Relaxed surfaces of Ca4AlSi3 (P-1)

Miller indices refer to the conventional cell with roughly a = 10.0 Å, b = 8.0 Å, c = 5.9 Å, alpha = 90.0°, beta = 69.3°, gamma = 66.3°. A slab's termination, or an adsorbate's site, needn't be the most stable one. Unless it was free, the lattice is the bulk crystal's, which may come from another functional.

A (001) slab (4 Al, 16 Ca and 12 Si atoms), relaxed in r2SCAN:
32
Lattice="8.0194 0 0 -4.0028 9.1217 0 0 0 23.5138" pbc="T T F"
Ca -1.046 4.621 7.571
Ca 3.06 4.583 7.59
Ca -0.952 9.062 7.57
Ca 2.969 9.099 7.584
Al 1.003 2.277 8.19
Si 5.016 2.274 8.303
Si 0.991 6.829 8.327
Si -2.984 6.864 8.294
Si 3.033 2.292 9.742
Si 6.996 2.261 9.748
Si -1.014 6.846 9.751
Al 3.03 6.846 9.832
Ca 1.039 0.038 10.548
Ca 0.971 4.532 10.49
Ca 4.974 0.039 10.565
Ca 5.054 4.508 10.566
Ca 3.046 2.242 12.949
Ca -1.036 6.895 12.947
Ca 6.982 2.243 12.966
Ca 3.047 6.87 13.024
Al 0.988 4.557 13.681
Si 1.025 0.02 13.766
Si 5.031 4.557 13.763
Si 0.985 9.111 13.772
Si 3.005 0.007 15.211
Si -1.017 4.539 15.219
Si 3.027 4.574 15.187
Al 7.018 0.004 15.324
Ca 1.049 2.304 15.93
Ca 4.97 2.34 15.944
Ca -2.956 6.781 15.943
Ca 0.958 6.819 15.924
